Computed properties of Au4SiP (R-3m)

Au4SiP was built from Rh4SiP (R-3m; itself a constructed crystal) by replacing Rh by Au.

We optimised the atoms and lattice with plane-wave r2SCAN in our DFT code, keeping the symmetry. For comparison we relaxed it with PBEsol (our DFT code).

Computing times, on virtual CPUs of a shared AMD EPYC server
Method | k-points | One run
r2SCAN (our DFT code) | 11×11×11 | 75 s on 1 CPU
PBEsol (our DFT code) | 11×11×11 | 51 s on 1 CPU
TM (VASP) | 11×11×11 | not given
r2SCAN+SOC (our DFT code) | 11×11×11 | 77 s on 2 CPUs
HSE06 (our DFT code) | 9×9×9 | 38 s on 8 CPUs
One run is the wall time to compute the 6-atom cell from scratch, at fixed geometry with those k-points, plus any analysis of its bands, orbitals and charges, which differs between methods.

The formation energy's elemental references include orthorhombic P. The plasma energy is the unscreened one, from the bands' slopes on the Fermi surface, which was sampled on a fine grid of its own, and not on the k-mesh. It is not the plasmon's energy, which is shifted by transitions between bands. Among metals that have been measured, Drude fits to optical data mostly come within 10% of such values for simple and noble metals. They are up to about 40% lower for transition metals and their compounds, and lower still for strongly correlated ones. The mean over directions is a root mean square. Spin-orbit coupling can matter with Au: in tests on metals with 5d elements, it lowered the plasma energy by 5% typically and 17% at most. The resistivity is only the part that phonons cause in a perfect, ordered crystal, by the Boltzmann equation with harmonic phonons and no thermal expansion. In tests, half of 74 compounds measured 1.1 to 2 times r2SCAN's value, or 1.2 to 2.1 times PBEsol's, in part from their defects. A quarter measured more, carbides often several times as much, and a few about a third less than was computed. Spin-orbit coupling is left out, and can matter with Au: in tests with Ta, W, Re, Ir and Pt, leaving it out put the resistivity 4 to 36% low. The mean over directions is the inverse of the mean conductivity, and is near a polycrystal's value.

Property | r2SCAN | PBEsol
Formation energy (eV/atom) | 0.149 | 0.079
Volume per atom (Å³) | 18.24 | 17.80
Resistivity from phonons at 300 K (mean over directions), in μΩ cm | n/a | 23.97
Drude plasma energy (mean over directions), in eV | 6.70 | 6.58

It has no band gap in r2SCAN. It has none in HSE06 either.

At 0 K, r2SCAN finds an imaginary vibration in a supercell of 384 atoms, which may only come from too few k-points, though PBEsol finds no imaginary vibration in a supercell of 384 atoms. In r2SCAN it is unstable against its elements.

The crystal is trigonal (R-3m). Its primitive cell in JSON:
{"lattice_angstrom": [[2.124, 3.6788, 0.0], [-2.124, 3.6788, 0.0], [0.0, -2.4525, 7.0041]], "species": ["Si", "P", "Au", "Au", "Au", "Au"], "fractional": [[0.0, 0.0, 0.0], [0.5, 0.5, 0.5], [0.1211, 0.1211, 0.3634], [0.8789, 0.8789, 0.6366], [0.3722, 0.3722, 0.1166], [0.6278, 0.6278, 0.8834]]}